Relaxed point defects in InBO3 (P-62c)

Each is one defect in a periodic cell, named by the atoms that it adds and removes. Nearby atoms may have rearranged, and its site needn't be the most stable one. Unless it was free, the lattice is the bulk crystal's, which may come from another functional.

One O vacancy (B28In28O83), relaxed in r2SCAN:
139
Lattice="-2.4419 4.2295 10.8956 0 16.9179 10.8956 -14.6513 0 10.8956" pbc="T T T"
O -0.973 4.14 5.338
O -3.085 3.016 5.402
B -2.341 4.178 5.369
O -0.662 7.243 5.444
O -5.541 1.19 5.453
In -7.287 1.419 6.701
O -1.546 5.989 8.145
O -3.791 6.805 8.141
B -2.43 7.047 8.149
O -1.353 11.046 8.147
O -8.874 1.761 8.173
O -6.234 2.585 8.19
B -4.873 2.82 8.167
O -4.401 4.118 8.165
O -1.963 8.346 8.167
In -4.913 5.645 9.63
In -2.44 9.902 9.629
B -4.933 8.485 10.85
O -3.56 8.497 10.808
O -8.031 3.046 10.916
O -10.866 4.228 10.911
B -7.344 4.237 10.905
O -5.969 4.239 10.892
B -2.472 4.249 10.88
O -8.032 5.427 10.907
O -3.158 5.442 10.875
O -5.6 7.285 10.867
O -5.621 9.669 10.904
O -3.144 11.507 10.885
B -2.457 12.697 10.892
O -1.083 12.695 10.891
O -0.711 15.744 10.883
In -9.795 2.829 12.147
In -7.337 7.065 12.128
In -2.534 7.139 12.054
In -4.896 11.292 12.122
In -2.465 15.51 12.129
O -14.147 4.353 13.498
O -9.303 4.336 13.626
B -9.764 5.64 13.626
B -4.861 5.633 13.591
O -11.12 5.888 13.616
O -6.214 5.909 13.596
O -8.865 6.685 13.634
O -3.943 6.66 13.567
O -6.912 8.602 13.616
B -7.342 9.912 13.62
B -2.43 9.867 13.577
O -3.791 10.107 13.575
O -8.696 10.213 13.62
O -6.429 10.943 13.627
O -4.43 12.808 13.613
B -4.906 14.103 13.626
O -1.378 14.326 13.609
O -4.019 15.16 13.63
O -1.973 17.014 13.615
O -11.402 2.536 13.677
In -14.341 2.594 14.958
In -12.189 7.041 15.121
In -7.297 7.048 15.107
In -9.798 11.277 15.146
In -4.845 11.261 15.099
In -2.435 15.492 15.113
O -10.423 7.26 16.349
B -14.632 8.435 16.345
O -13.258 8.45 16.347
B -9.742 8.452 16.349
O -8.367 8.46 16.336
O -5.478 9.61 16.314
O -7.993 11.484 16.32
B -7.309 12.676 16.327
O -5.935 12.674 16.329
O -8.003 13.866 16.333
O -3.118 13.853 16.336
O -5.546 15.727 16.349
B -4.855 16.917 16.348
O -3.483 16.911 16.34
B -12.163 4.245 16.433
O -10.786 4.243 16.373
O -12.845 5.436 16.374
O -10.444 9.633 16.354
O -10.825 12.634 16.442
In -14.654 5.556 17.536
In -7.257 9.853 17.541
In -12.198 9.844 17.597
In -9.739 14.081 17.623
In -4.87 14.083 17.562
In -2.405 18.339 17.555
O -13.574 6.781 19.042
O -8.863 10.223 19.021
O -6.432 14.458 19.042
O -3.988 18.681 19.041
O -14.183 4.109 19.096
B -12.22 7.034 19.067
O -11.756 8.336 19.094
O -13.762 10.225 19.076
O -11.118 11.017 19.085
B -14.644 11.286 19.061
B -9.76 11.271 19.072
O -14.174 12.582 19.065
O -9.298 12.572 19.114
O -11.332 14.441 19.103
O -8.679 15.266 19.109
B -12.212 15.502 19.087
B -7.323 15.513 19.083
O -6.851 16.811 19.098
In -14.664 5.657 20.54
In -14.668 14.102 20.544
In -12.228 9.872 20.572
In -9.811 14.119 20.585
In -7.348 18.339 20.568
O -15.372 7.269 21.802
B -14.682 8.463 21.802
O -15.362 9.656 21.785
O -12.922 11.507 21.8
B -12.24 12.701 21.809
O -10.867 12.705 21.817
O -12.93 13.891 21.808
O -10.493 15.752 21.832
B -9.798 16.938 21.816
O -8.425 16.935 21.806
O -13.307 16.95 21.799
O -10.487 18.128 21.817
O -5.588 18.115 21.793
In -14.673 11.282 23.033
In -12.27 15.542 23.033
O -16.201 10.931 24.538
O -14.186 12.798 24.519
B -14.67 14.088 24.519
O -13.789 15.152 24.535
O -8.717 18.569 24.53
O -12.047 17.148 24.573
B -12.311 18.463 24.715
In -9.747 19.755 26.036
O -15.334 15.691 27.255
B -14.646 16.881 27.296
O -15.305 18.077 27.251
O -12.861 19.996 27.427
O -16.015 19.5 29.967
